Relaxed surfaces of Ta5Ga3 (I4/mcm)

Miller indices refer to the conventional cell with roughly a = 10.1 Å, c = 5.1 Å. A slab's termination, or an adsorbate's site, needn't be the most stable one. Unless it was free, the lattice is the bulk crystal's, which may come from another functional.

A (411) slab (30 Ga and 50 Ta atoms), relaxed in PBEsol:
80
Lattice="10.4507 0 0 1.2695 11.2813 0 0 0 25.1412" pbc="T T F"
Ga 7.717 6.466 7.46
Ga 10.826 9.01 7.632
Ta 7.165 0.454 7.716
Ta 2.944 8.234 7.694
Ga 2.679 1.66 8.053
Ga 9.52 1.669 8.066
Ta 5.246 5.27 8.112
Ga 5.692 7.959 8.195
Ta 5.711 10.731 8.179
Ta 0.684 3.809 8.302
Ta 7.79 3.94 8.252
Ga 2.413 5.821 8.413
Ta 2.318 10.815 8.382
Ta 8.143 9.078 8.517
Ta 5.432 2.195 8.723
Ta 10.071 6.477 8.783
Ta 3.446 3.603 9.748
Ga 4.049 9.282 9.793
Ta 10.215 10.769 9.75
Ga 6.153 0.081 10.108
Ta 1.606 8.113 10.091
Ta 7.425 6.53 10.204
Ta 0.695 1.96 10.265
Ga 9.37 4.382 10.342
Ta 4.285 6.641 10.333
Ta 7.889 2.128 10.418
Ga 5.953 4.268 10.411
Ta 3.346 0.522 10.518
Ta 1.544 4.963 10.845
Ga 9.267 8.468 10.77
Ta 6.393 9.069 10.972
Ga 2.207 10.603 10.979
Ta 5.267 2.143 11.869
Ga 9.545 0.69 12.049
Ta 10.168 6.315 12.015
Ga 2.469 2.805 12.164
Ta 8.419 10.706 12.449
Ta 7.528 4.644 12.506
Ga 2.272 6.977 12.533
Ta 3.856 9.137 12.511
Ta 4.192 4.826 12.63
Ga 5.776 6.985 12.609
Ta 10.97 9.319 12.635
Ta 10.08 3.256 12.692
Ga 5.579 11.157 12.977
Ga 7.684 1.991 13.092
Ta 8.331 7.648 13.126
Ta 1.511 0.539 13.272
Ga 5.841 3.359 14.162
Ta 1.655 4.894 14.169
Ta 6.504 9 14.296
Ga 9.232 5.495 14.371
Ta 3.432 2.159 14.623
Ta 9.34 0.553 14.723
Ga 2.095 9.694 14.73
Ta 3.763 7.322 14.808
Ga 9.128 9.581 14.799
Ta 6.083 0.722 14.877
Ta 11.074 7.433 14.937
Ga 0.626 2.601 15.033
Ta 6.442 5.849 15.051
Ga 3.999 4.68 15.348
Ta 8.283 3.193 15.391
Ta 4.601 10.359 15.393
Ta 1.346 0.486 16.419
Ta 8.427 7.486 16.358
Ta 10.355 4.885 16.624
Ga 5.634 8.141 16.728
Ta 5.729 3.147 16.759
Ta 7.364 10.153 16.839
Ga 2.356 6.004 16.946
Ta 10.708 10.022 16.89
Ta 2.336 3.231 16.962
Ta 2.801 8.693 17.029
Ga 4.099 1.021 17.088
Ga 7.709 1.012 17.075
Ta 10.064 2.227 17.426
Ta 5.103 5.728 17.447
Ga 7.673 4.952 17.509
Ga 10.782 7.496 17.681

A (101) slab (18 Ga and 30 Ta atoms), relaxed in PBEsol:
48
Lattice="7.6186 0 0 0.8396 7.5722 0 0 0 27.7997" pbc="T T F"
Ta 1.577 4.436 7.934
Ga 5.87 0.791 7.952
Ga 2.054 1.835 7.952
Ta 6.623 5.722 8.231
Ta 4.482 3.082 8.333
Ga 3.827 5.694 8.397
Ta 1.457 7.123 8.545
Ta 7.277 2.787 9.105
Ta 3.663 0.377 9.588
Ta 2.682 3.378 10.343
Ga 8.138 5.006 10.338
Ta 5.498 4.907 10.412
Ga 1.264 1.177 10.515
Ta 7.275 7.523 10.643
Ga 5.084 2.241 10.95
Ta 2.719 6.21 11.17
Ta 7.457 2.87 12.062
Ga 5.069 6.817 12.33
Ga 0.428 0.341 12.741
Ta 2.864 1.533 12.682
Ta 4.674 4.18 12.766
Ta 7.446 5.663 12.951
Ga 2.009 4.067 13.096
Ta 5.597 1.203 13.594
Ta 2.861 6.369 14.205
Ga 6.449 3.505 14.704
Ta 1.012 1.909 14.849
Ta 3.784 3.392 15.033
Ta 5.594 6.039 15.118
Ga 8.031 7.231 15.059
Ga 3.389 0.755 15.47
Ta 1.001 4.702 15.738
Ta 5.739 1.362 16.629
Ga 3.375 5.331 16.849
Ta 1.184 0.049 17.156
Ga 7.194 6.395 17.284
Ta 2.96 2.666 17.388
Ga 0.32 2.566 17.461
Ta 5.776 4.194 17.457
Ta 4.795 7.196 18.212
Ta 1.181 4.786 18.694
Ta 7.001 0.449 19.255
Ga 4.631 1.878 19.403
Ta 3.976 4.49 19.467
Ta 1.836 1.851 19.569
Ga 6.404 5.737 19.848
Ga 2.589 6.781 19.847
Ta 6.881 3.136 19.866

A (321) slab (30 Ga and 50 Ta atoms), relaxed in PBEsol:
80
Lattice="7.6186 0 0 3.4206 13.9262 0 0 0 26.3648" pbc="T T F"
Ga 3.338 4.419 7.49
Ga 6.36 6.556 7.517
Ga 1.839 0.308 7.716
Ta 7.91 13.567 7.766
Ta 5.895 11.486 7.915
Ta 1.074 3.088 8.07
Ta 7.965 8.683 8.11
Ga 6.435 1.531 8.402
Ta 8.803 5.9 8.388
Ga 5.418 8.816 8.469
Ta 2.999 9.716 8.537
Ta 3.776 1.924 8.736
Ta 5.792 4.25 8.709
Ga 8.501 11.329 8.821
Ta 3.294 12.694 8.8
Ta 3.867 6.663 8.919
Ta 6.275 13.043 10.04
Ta 2.951 3.869 10.136
Ga 9.376 8.105 10.141
Ta 0.918 1.452 10.232
Ga 4.724 10.844 10.153
Ta 6.901 7.049 10.257
Ga 7.887 4.33 10.395
Ta 9.068 13.822 10.518
Ta 7.118 9.86 10.689
Ta 5.793 2.821 11.126
Ga 4.836 5.554 11.141
Ta 4.187 8.422 11.117
Ta 9.855 10.773 11.203
Ga 3.395 1.576 11.435
Ga 3.89 12.927 11.356
Ta 2.172 5.902 11.463
Ga 7.641 12.334 12.238
Ga 7.175 1.011 12.552
Ta 1.197 3.161 12.669
Ta 8.906 7.92 12.7
Ta 5.259 11.085 12.748
Ta 6.958 5.503 12.805
Ga 6.251 8.331 12.814
Ta 3.916 3.964 13.118
Ta 2.023 0.123 13.247
Ta 4.101 6.928 13.617
Ga 3.109 9.682 13.551
Ta 10.02 12.511 13.56
Ta 4.743 0.926 13.696
Ta 8.072 10.093 13.665
Ga 6.383 3.076 13.813
Ga 1.719 5.68 14.127
Ga 2.544 2.511 14.93
Ta 7.188 12.111 14.901
Ga 5.47 5.086 15.009
Ta 7.765 1.266 15.239
Ta 7.124 7.24 15.161
Ta 5.173 9.591 15.247
Ga 4.524 12.46 15.224
Ta 2.242 8.154 15.676
Ta 7.91 4.191 15.847
Ga 9.092 13.683 15.97
Ta 5.021 2.635 16.132
Ta 10.077 10.964 16.108
Ta 2.989 0.218 16.228
Ga 4.636 7.17 16.212
Ga 7.603 9.909 16.224
Ta 3.085 4.97 16.325
Ta 5.492 11.35 17.446
Ga 8.478 6.684 17.543
Ta 2.163 2.163 17.628
Ta 6.066 5.32 17.565
Ta 3.568 13.763 17.656
Ta 6.361 8.297 17.827
Ga 3.942 9.197 17.896
Ga 7.123 2.556 17.962
Ta 8.176 12.113 17.977
Ta 4.865 0.999 18.295
Ta 9.014 9.33 18.255
Ta 3.465 6.528 18.45
Ga 4.101 3.779 18.649
Ta 1.45 4.446 18.598
Ga 3 11.457 18.848
Ga 6.022 13.595 18.875

A (110) slab (24 Ga and 40 Ta atoms), relaxed in PBEsol:
64
Lattice="5.0583 0 0 0 14.3731 0 0 0 29.2731" pbc="T T F"
Ga 1.265 0 7.474
Ga 3.794 0 7.474
Ga 0 3.724 8.471
Ga 2.529 10.649 8.471
Ta 2.529 2.27 8.572
Ta 0 12.103 8.572
Ta 2.529 5.184 8.685
Ta 0 9.189 8.685
Ta 0 1.183 9.603
Ta 0 6.249 9.604
Ta 2.529 8.124 9.604
Ta 2.529 13.19 9.603
Ga 2.529 1.196 11.016
Ta 1.269 3.617 10.98
Ta 3.789 3.617 10.98
Ta 1.26 10.756 10.98
Ta 3.798 10.756 10.98
Ga 0 13.177 11.016
Ga 2.529 5.978 11.167
Ga 0 8.395 11.167
Ta 0 1.057 12.464
Ta 2.529 13.316 12.464
Ta 0 6.157 12.552
Ta 2.529 8.217 12.552
Ga 0 3.606 13.379
Ga 2.529 10.767 13.379
Ta 2.529 2.154 13.576
Ta 2.529 5.042 13.646
Ta 0 9.332 13.646
Ta 0 12.219 13.576
Ga 1.265 0 14.587
Ga 3.794 0 14.587
Ga 1.265 7.187 14.687
Ga 3.794 7.187 14.687
Ta 0 2.145 15.627
Ta 2.529 12.228 15.627
Ta 0 5.033 15.697
Ta 2.529 9.34 15.697
Ga 2.529 3.581 15.895
Ga 0 10.792 15.895
Ta 2.529 1.03 16.721
Ta 0 13.343 16.721
Ta 2.529 6.13 16.809
Ta 0 8.243 16.809
Ga 0 1.209 18.106
Ga 2.529 13.165 18.106
Ta 1.26 3.57 18.294
Ta 3.798 3.57 18.294
Ga 0 5.99 18.257
Ga 2.529 8.383 18.257
Ta 1.269 10.803 18.294
Ta 3.789 10.803 18.294
Ta 2.529 0.938 19.669
Ta 2.529 6.003 19.671
Ta 0 8.37 19.671
Ta 0 13.435 19.669
Ta 0 2.003 20.589
Ta 2.529 12.37 20.589
Ta 0 4.917 20.701
Ta 2.529 9.456 20.701
Ga 2.529 3.463 20.802
Ga 0 10.91 20.802
Ga 1.265 7.187 21.799
Ga 3.794 7.187 21.799

A (211) slab (24 Ga and 40 Ta atoms), relaxed in PBEsol:
64
Lattice="7.6186 0 0 -2.5188 10.1426 0 0 0 28.402" pbc="T T F"
Ga 3.377 5.22 7.534
Ta 1.056 3.943 7.864
Ga 6.45 2.423 8.054
Ga -1.241 7.568 8.097
Ta 3.802 2.409 8.292
Ta 5.791 5.034 8.755
Ta 1.104 6.53 8.777
Ta 0.351 9.683 9.039
Ta 3.876 7.143 9.438
Ta 5.524 0.367 9.567
Ta 1.017 1.832 9.594
Ga -2.204 9.329 9.655
Ta 2.959 4.156 9.997
Ga 0.254 4.547 10.389
Ta 5.722 2.976 10.767
Ga 1.768 8.447 10.831
Ga 3.373 1.689 10.855
Ta -0.702 7.242 10.878
Ga 4.804 5.621 11.399
Ga 7.183 0.849 11.626
Ta 2.151 5.936 11.68
Ta 4.176 8.396 12.019
Ta -0.56 9.864 11.983
Ta 1.177 2.915 12.317
Ta 4.752 0.418 12.741
Ta 3.915 3.618 12.993
Ta -0.696 5.147 12.978
Ga 6.352 2.525 13.338
Ta 1.287 7.615 13.349
Ga -1.381 7.888 13.653
Ta 0.14 0.4 14.247
Ga 2.553 1.628 14.197
Ga 1.707 5.106 14.205
Ta 4.121 6.334 14.155
Ga 3.122 8.988 14.749
Ga 5.527 4.21 15.064
Ta 0.455 9.262 15.053
Ta 4.956 1.587 15.424
Ta 0.345 3.116 15.409
Ta -0.492 6.316 15.661
Ta 3.083 3.819 16.085
Ta 2.301 7.013 16.419
Ta 5.184 8.481 16.383
Ta 2.109 0.798 16.722
Ga 4.696 5.885 16.776
Ga 7.075 1.113 17.003
Ga 0.887 5.045 17.547
Ta 2.443 9.634 17.524
Ta 6.157 3.758 17.635
Ga -0.027 8.43 17.571
Ga 4.006 2.187 18.013
Ta 1.301 2.578 18.405
Ga 3.945 7.547 18.747
Ta 3.243 4.902 18.808
Ta -1.264 6.367 18.835
Ta -2.134 9.733 18.964
Ta 1.39 7.193 19.363
Ta 3.156 0.204 19.625
Ta 6.088 1.7 19.647
Ta 0.458 4.325 20.11
Ga 5.429 4.311 20.348
Ga 2.982 9.308 20.305
Ta 3.204 2.791 20.538
Ga 0.883 1.514 20.868

A (111) slab (30 Ga and 50 Ta atoms), relaxed in PBEsol:
80
Lattice="11.3525 0 0 -2.2538 11.1266 0 0 0 25.2411" pbc="T T F"
Ga 5.306 6.765 7.56
Ga 4.202 10.568 8.136
Ga 7.252 3.239 8.189
Ga 0.632 8.907 8.194
Ta 9.847 4.07 8.382
Ta 0.247 6.205 8.385
Ta 6.638 8.899 8.417
Ta 1.368 0.146 8.517
Ta 4.656 4.313 8.495
Ta 1.756 3.263 8.558
Ga 3.783 1.594 8.712
Ta 3.262 8.133 8.735
Ta 8.57 0.914 8.854
Ta 7.511 5.881 8.928
Ta 9.458 8.118 8.937
Ga 10.929 1.91 9.515
Ga 2.575 5.682 9.586
Ta 2.056 10.378 10.022
Ta 6.162 1.524 10.093
Ta 8.274 10.467 10.284
Ga 9.735 5.93 10.429
Ta 5.004 6.521 10.377
Ta 5.208 9.649 10.446
Ta 0.54 4.209 10.556
Ga 6.259 4.161 10.57
Ga -0.495 9.725 10.555
Ta 8.769 3.43 10.739
Ta 0.639 7.379 10.767
Ga 7.249 7.995 10.84
Ta 1.79 1.288 10.91
Ta 3.632 3.592 10.934
Ga 3.048 8.352 11.543
Ga 8.312 0.899 11.603
Ga 4.148 1.257 12.24
Ta 7.656 5.791 12.282
Ta 9.517 8.026 12.262
Ta 10.653 1.934 12.434
Ta 2.489 5.867 12.455
Ta 3.957 10.678 12.504
Ga 5.08 5.071 12.647
Ga -1.658 10.697 12.594
Ta -0.535 5.09 12.737
Ta 6.376 2.708 12.807
Ta 0.933 9.901 12.786
Ga 1.528 3.385 13.001
Ta 5.258 7.742 12.979
Ta 7.119 9.978 12.959
Ga 8.716 3.743 13.638
Ga 0.375 7.416 13.698
Ta 2.044 1.05 14.307
Ta 3.886 3.354 14.331
Ga 7.526 7.773 14.401
Ta 8.26 1.211 14.502
Ta 2.783 8.39 14.474
Ta 5.136 0.433 14.685
Ga 10.769 0.481 14.671
Ga 3.917 6.044 14.686
Ta 9.567 6.12 14.795
Ga 5.04 9.839 14.812
Ta -1.581 9.247 14.864
Ta 6.501 5.302 14.957
Ta -0.486 3.117 15.148
Ta 1.366 5.391 15.219
Ga 6.1 2.732 15.726
Ga 0.848 10.086 15.655
Ta 5.317 7.65 16.304
Ta 7.264 9.887 16.313
Ta 8.459 3.728 16.387
Ga 1.893 3.047 16.529
Ta 0.161 7.636 16.506
Ta 1.021 0.329 16.746
Ta 3.92 1.379 16.683
Ta 4.309 4.496 16.724
Ta 8.137 6.87 16.824
Ta 7.182 0.572 16.859
Ta 3.175 9.564 16.857
Ga 2.791 6.862 17.048
Ga 9.777 1.403 17.052
Ga -0.779 5.2 17.105
Ga 9.469 9.003 17.681

A (312) slab (36 Ga and 60 Ta atoms), relaxed in PBEsol:
96
Lattice="7.6186 0 0 -3.3584 17.2527 0 0 0 27.0289" pbc="T T F"
Ga -0.453 12.79 7.325
Ta -0.905 10.238 7.959
Ta 1.906 11.67 8.07
Ga 0.524 0.254 8.315
Ga 5.086 3.082 8.302
Ta 2.79 1.741 8.366
Ta 5.505 0.206 8.531
Ta 4.157 9.032 8.481
Ga 1.346 9.031 8.591
Ta 4.662 11.987 8.723
Ta 1.176 14.53 8.728
Ga 4.211 6.365 8.895
Ga 0.383 5.251 9.243
Ta -1.01 7.717 9.202
Ga -1.372 14.083 9.318
Ta 3.82 15.215 9.382
Ta -0.141 2.645 9.493
Ta 2.774 4.096 9.736
Ta -0.666 16.669 9.734
Ta 0.101 11.853 10.03
Ta 2.003 7.167 10.345
Ga 2.582 13.022 10.349
Ga 5.629 10.164 10.402
Ta 2.98 10.273 10.434
Ta 4.64 1.599 10.538
Ta 5.597 4.689 10.498
Ga 1.692 16.274 10.924
Ga 1.949 1.872 10.984
Ta 7.388 0.311 11.116
Ta 4.783 7.809 11.328
Ga -0.377 6.573 11.48
Ta 0.2 9.209 11.495
Ta 5.003 12.72 11.451
Ga -2.167 15.327 11.515
Ta 0.254 14.154 11.72
Ta 1.004 4.379 11.978
Ga 6.465 2.78 12.195
Ga 3.383 5.656 12.156
Ta 3.818 3.007 12.536
Ta 2.14 11.594 12.531
Ta 3.029 14.681 12.586
Ta -0.532 17.169 12.597
Ga 2.562 8.947 12.764
Ga -0.524 11.821 12.853
Ta 4.95 10.206 13.066
Ta 5.577 0.491 13.372
Ta 5.802 5.331 13.357
Ga -1.215 7.966 13.454
Ga -2.983 16.594 13.575
Ta 0.977 1.975 13.672
Ta 1.202 6.816 13.657
Ta -1.529 14.353 13.963
Ga 3.945 12.738 14.176
Ga 0.858 15.612 14.265
Ta 3.953 7.391 14.432
Ta 0.391 9.879 14.443
Ta 2.961 4.3 14.493
Ta 1.281 12.966 14.498
Ga 0.314 4.527 14.834
Ga 3.396 1.65 14.873
Ta 5.775 2.928 15.051
Ta 3.166 10.406 15.309
Ga 7.156 0.734 15.549
Ga 5.588 9.232 15.514
Ta 3.221 15.351 15.534
Ta -1.583 11.84 15.578
Ta -1.362 16.751 15.701
Ta -0.609 6.996 15.913
Ga 4.83 5.434 16.045
Ga 1.729 8.285 16.105
Ta 1.182 2.618 16.531
Ta 2.139 5.707 16.491
Ta 0.441 14.287 16.595
Ga -2.209 14.395 16.627
Ta 4.776 0.14 16.684
Ga 0.838 11.538 16.679
Ta 3.32 12.706 16.999
Ta 4.005 3.211 17.293
Ta 4.087 7.891 17.295
Ta -0.698 4.661 17.536
Ta -0.4 9.344 17.647
Ga 4.793 10.477 17.711
Ga 6.396 2.056 17.785
Ta -3.188 16.842 17.827
Ga 2.568 0.942 18.133
Ta 2.245 10.029 18.301
Ta -1.242 12.573 18.306
Ga 2.075 15.529 18.438
Ta 1.274 7.101 18.498
Ta -0.737 15.528 18.548
Ga 1.693 4.225 18.726
Ta 3.989 5.566 18.663
Ga -1.364 7.052 18.714
Ta 1.515 12.889 18.959
Ta 4.325 14.322 19.07
Ga 3.874 11.769 19.704

A (210) slab (30 Ga and 50 Ta atoms), relaxed in PBEsol:
80
Lattice="5.0583 0 0 0 22.7259 0 0 0 25.4959" pbc="T T F"
Ga 0 18.238 7.394
Ta 2.529 9.978 7.725
Ta 2.529 12.723 7.803
Ga 1.301 4.646 8.013
Ga 3.758 4.646 8.013
Ga 0 8.313 7.967
Ga 0 0.608 8.052
Ta 2.529 2.177 8.192
Ta 0 20.683 8.333
Ta 0 10.999 8.381
Ta 1.27 16.033 8.354
Ta 3.788 16.033 8.354
Ta 2.529 7.117 8.497
Ga 0 13.677 8.739
Ta 2.529 18.875 8.71
Ta 2.529 22.068 8.924
Ta 0 2.874 9.646
Ta 0 6.249 9.744
Ga 2.529 11.368 9.928
Ta 0 18.041 10.151
Ta 2.529 14.012 10.313
Ta 1.269 9.062 10.385
Ta 3.79 9.062 10.385
Ta 2.529 4.102 10.532
Ga 2.529 16.785 10.521
Ga 2.529 1.407 10.587
Ga 1.277 20.399 10.602
Ga 3.781 20.399 10.602
Ta 0 0.036 10.818
Ta 0 12.041 11.001
Ga 2.529 6.767 11.106
Ta 0 15.355 11.067
Ga 0 4.508 11.877
Ta 2.529 18.769 12.3
Ta 2.529 22.109 12.271
Ta 0 7.116 12.542
Ta 2.529 11.277 12.483
Ta 1.273 2.273 12.748
Ta 3.785 2.273 12.748
Ga 0 9.845 12.657
Ga 1.275 13.636 12.748
Ga 3.783 13.636 12.748
Ga 0 17.426 12.839
Ta 2.529 15.994 13.013
Ta 0 20.155 12.954
Ta 2.529 5.162 13.225
Ta 2.529 8.502 13.196
Ga 0 0.038 13.618
Ta 0 11.916 14.429
Ga 2.529 20.504 14.389
Ta 0 15.231 14.495
Ta 0 4.509 14.678
Ga 2.529 3.139 14.908
Ga 1.277 6.872 14.894
Ga 3.781 6.872 14.894
Ta 2.529 0.443 14.964
Ga 2.529 10.486 14.975
Ta 1.269 18.209 15.111
Ta 3.79 18.209 15.111
Ta 2.529 13.259 15.183
Ta 0 9.23 15.344
Ga 2.529 15.903 15.568
Ta 0 1.672 15.85
Ta 0 21.022 15.752
Ta 2.529 5.203 16.572
Ta 2.529 8.396 16.786
Ga 0 13.594 16.757
Ta 2.529 20.154 16.999
Ta 1.27 11.238 17.142
Ta 3.788 11.238 17.142
Ta 0 16.272 17.115
Ta 0 6.588 17.163
Ta 2.529 2.368 17.304
Ga 0 3.937 17.444
Ga 0 18.958 17.529
Ga 1.301 22.625 17.483
Ga 3.758 22.625 17.483
Ta 2.529 14.548 17.693
Ta 2.529 17.293 17.771
Ga 0 9.034 18.102

A (100) slab (18 Ga and 30 Ta atoms), relaxed in PBEsol:
48
Lattice="5.0583 0 0 0 10.1633 0 0 0 30.7214" pbc="T T F"
Ta 2.529 0.744 7.761
Ta 0 9.419 7.761
Ga 0 1.865 8.54
Ga 2.529 8.299 8.54
Ta 2.529 2.667 9.628
Ta 0 7.496 9.628
Ga 1.265 5.082 10.015
Ga 3.794 5.082 10.015
Ta 1.265 0 10.266
Ta 3.794 0 10.266
Ta 0 2.875 11.066
Ta 2.529 7.288 11.066
Ga 2.529 1.636 12.029
Ga 0 8.527 12.029
Ta 2.529 4.319 12.434
Ta 0 5.844 12.434
Ta 0 0.805 13.149
Ta 2.529 9.358 13.149
Ga 0 3.434 13.664
Ga 2.529 6.73 13.664
Ta 2.529 2.275 14.6
Ta 0 7.888 14.6
Ga 1.265 0 15.361
Ga 3.794 0 15.361
Ta 1.265 5.082 15.361
Ta 3.794 5.082 15.361
Ta 0 2.275 16.121
Ta 2.529 7.888 16.121
Ga 2.529 3.434 17.057
Ga 0 6.73 17.057
Ta 2.529 0.805 17.572
Ta 0 9.358 17.572
Ta 0 4.319 18.287
Ta 2.529 5.844 18.287
Ga 0 1.636 18.692
Ga 2.529 8.527 18.692
Ta 2.529 2.875 19.655
Ta 0 7.288 19.655
Ta 1.265 0 20.455
Ta 3.794 0 20.455
Ga 1.265 5.082 20.706
Ga 3.794 5.082 20.706
Ta 0 2.667 21.094
Ta 2.529 7.496 21.094
Ga 2.529 1.865 22.182
Ga 0 8.299 22.182
Ta 0 0.744 22.96
Ta 2.529 9.419 22.96

A (211) slab (24 Ga and 40 Ta atoms), relaxed in PBEsol:
64
Lattice="7.6186 0 0 -2.5188 10.1426 0 0 0 27.9485" pbc="T T F"
Ta 5.446 4.104 7.746
Ta -0.137 8.696 7.83
Ga -0.14 5.913 7.872
Ta 5.026 7.026 7.894
Ta 4.497 0.57 8.156
Ga 1.836 1.228 8.279
Ga 2.538 8.248 8.665
Ga 3.267 5.24 8.845
Ta 4.967 9.6 8.954
Ta 0.957 3.823 9.13
Ga 6.478 2.148 9.255
Ta 3.796 2.558 9.593
Ga -1.177 7.561 9.942
Ta 5.798 5.014 10.125
Ta 1.188 6.505 10.247
Ta 0.376 9.716 10.284
Ta 3.904 7.262 10.815
Ta 5.641 0.2 10.967
Ta 0.92 1.768 11.006
Ta 2.975 4.209 11.373
Ga -2.043 9.294 11.51
Ga 0.289 4.506 11.782
Ga 3.382 1.667 12.179
Ta 5.793 2.903 12.16
Ga 1.708 8.465 12.299
Ta -0.674 7.205 12.495
Ga 4.813 5.6 12.781
Ga 7.18 0.835 13.145
Ta 2.149 5.917 13.114
Ta 4.095 8.401 13.557
Ta -0.507 9.95 13.604
Ta 1.208 2.893 13.736
Ta 4.731 0.474 14.212
Ta 3.927 3.559 14.344
Ta -0.675 5.109 14.392
Ga 6.378 2.532 14.804
Ta 1.272 7.592 14.834
Ga -1.392 7.91 15.167
Ta 4.095 6.305 15.454
Ga 1.712 5.045 15.65
Ta 0.147 0.464 15.788
Ga 2.557 1.7 15.77
Ga 3.132 9.003 16.166
Ga 5.464 4.215 16.439
Ta 0.446 9.301 16.576
Ta 5.019 1.599 16.943
Ta 0.299 3.167 16.981
Ta -0.483 6.247 17.134
Ta 3.045 3.794 17.665
Ta 2.233 7.004 17.701
Ta 5.242 8.495 17.824
Ga 4.598 5.949 18.007
Ta 2.144 0.809 18.356
Ga 7.08 1.219 18.694
Ta 2.463 9.687 18.819
Ta 6.072 3.909 18.995
Ga 0.153 8.269 19.103
Ga 0.882 5.261 19.283
Ga 4.103 2.139 19.67
Ta 1.442 2.797 19.792
Ta 3.558 4.814 20.118
Ta -1.605 6.484 20.055
Ga 3.561 7.597 20.076
Ta -2.025 9.405 20.202

A (112) slab (30 Ga and 50 Ta atoms), relaxed in PBEsol:
80
Lattice="7.6186 0 0 0 14.3731 0 0 0 26.8287" pbc="T T F"
Ta 4.355 3.593 7.445
Ga 1.743 3.593 7.966
Ta 1.728 9.382 8.169
Ta 1.728 12.177 8.169
Ga 0.323 0.084 8.396
Ta 2.87 1.203 8.354
Ta 2.87 5.984 8.354
Ga 0.323 7.102 8.396
Ga 4.205 8.366 8.565
Ga 4.205 13.194 8.565
Ta 5.485 1.083 9.262
Ta 5.485 6.104 9.262
Ga 6.479 3.593 9.384
Ta 6.619 9.288 9.484
Ta 6.619 12.272 9.484
Ta 3.849 10.78 9.621
Ta 3.831 3.593 9.829
Ta 0.974 2.121 10.203
Ta 0.974 5.065 10.203
Ga 1.077 10.78 10.397
Ta 1.969 8.236 10.532
Ta 1.969 13.323 10.532
Ga 7.212 7.194 11.002
Ga 7.212 14.366 11.002
Ga 3.363 1.197 11.1
Ga 3.363 5.99 11.1
Ta 4.8 8.234 11.482
Ta 4.8 13.326 11.482
Ga 5.65 10.78 11.751
Ta 5.788 2.112 11.887
Ta 5.788 5.075 11.887
Ta 2.955 3.593 12.225
Ta 3.012 10.78 12.197
Ga 0.298 3.593 12.639
Ta 0.155 9.335 12.622
Ta 0.155 12.224 12.622
Ta 1.161 1.043 12.924
Ta 1.161 6.143 12.924
Ga 6.359 7.199 13.414
Ga 2.55 8.405 13.414
Ga 2.55 13.155 13.414
Ga 6.359 14.361 13.414
Ta 3.939 1.043 13.905
Ta 3.939 6.143 13.905
Ga 4.802 3.593 14.19
Ta 4.944 9.335 14.206
Ta 4.944 12.224 14.206
Ta 2.144 3.593 14.604
Ta 2.088 10.78 14.632
Ta 6.931 2.112 14.941
Ta 6.931 5.075 14.941
Ga 7.068 10.78 15.078
Ta 0.299 8.234 15.346
Ta 0.299 13.326 15.346
Ga 1.737 1.197 15.728
Ga 1.737 5.99 15.728
Ga 5.507 7.194 15.826
Ga 5.507 14.366 15.826
Ta 3.13 8.236 16.297
Ta 3.13 13.323 16.297
Ga 4.023 10.78 16.432
Ta 4.125 2.121 16.625
Ta 4.125 5.065 16.625
Ta 1.269 3.593 16.999
Ta 1.251 10.78 17.207
Ta 6.1 9.288 17.345
Ta 6.1 12.272 17.345
Ga 6.24 3.593 17.445
Ta 7.234 1.083 17.567
Ta 7.234 6.104 17.567
Ga 0.894 8.366 18.263
Ga 0.894 13.194 18.263
Ga 4.777 0.084 18.432
Ga 4.777 7.102 18.432
Ta 2.23 1.203 18.475
Ta 2.23 5.984 18.475
Ta 3.372 9.382 18.659
Ta 3.372 12.177 18.659
Ga 3.357 3.593 18.862
Ta 0.745 3.593 19.383

A (301) slab (24 Ga and 40 Ta atoms), relaxed in PBEsol:
64
Lattice="10.1633 0 0 5.0817 9.132 0 0 0 26.177" pbc="T T F"
Ga 1.646 2.337 7.617
Ga 5.182 5.973 7.973
Ta 4.222 1.694 8.227
Ta 10.548 5.6 8.185
Ta 12.807 7.393 8.349
Ta 3.001 4.618 8.391
Ta 9.348 1.62 8.611
Ga 6.764 0.898 8.71
Ga 8.41 4.179 8.872
Ga 5.117 8.195 9.205
Ta 5.751 3.669 9.316
Ta 10.105 7.911 9.471
Ta 7.371 6.661 9.55
Ta 2.279 0.529 9.666
Ta 10.905 3.425 9.947
Ga 3.386 3.038 10.449
Ga 11.841 6.122 10.426
Ta 4.345 5.841 10.676
Ta 13.003 8.654 10.84
Ta 5.112 1.015 10.885
Ga 10.175 1.019 11.009
Ta 7.927 2.499 10.982
Ta 9.366 5.516 11.218
Ga 6.752 5.105 11.635
Ga 8.492 8.253 11.661
Ta 5.847 7.849 12.049
Ta 2.242 1.662 12.388
Ta 5.112 3.119 12.438
Ga 10.129 3.141 12.433
Ta 12.46 4.608 12.496
Ta 10.932 7.61 12.618
Ga 6.776 1.135 13.069
Ga 13.551 7.271 13.108
Ta 9.395 0.795 13.559
Ta 7.867 3.798 13.681
Ta 5.051 5.287 13.739
Ga 10.198 5.265 13.744
Ta 7.921 6.743 13.789
Ta 4.317 0.557 14.128
Ga 1.671 0.153 14.516
Ga 3.411 3.301 14.542
Ta 10.961 2.89 14.959
Ta 12.4 5.906 15.195
Ga 10.152 7.386 15.168
Ta 5.052 7.39 15.292
Ta 12.406 8.884 15.337
Ta 5.818 2.565 15.501
Ga 6.778 5.367 15.728
Ga 8.486 2.283 15.751
Ta 9.421 4.981 16.23
Ta 7.884 7.877 16.511
Ta 2.793 1.744 16.627
Ta 10.222 0.494 16.706
Ta 4.412 4.737 16.861
Ga 5.046 0.21 16.972
Ga 11.917 4.226 17.305
Ga 13.563 7.508 17.467
Ta 10.979 6.786 17.566
Ta 7.52 1.012 17.828
Ta 7.162 3.787 17.786
Ta 5.941 6.711 17.95
Ta 9.779 2.805 17.992
Ga 4.981 2.433 18.204
Ga 8.517 6.068 18.56
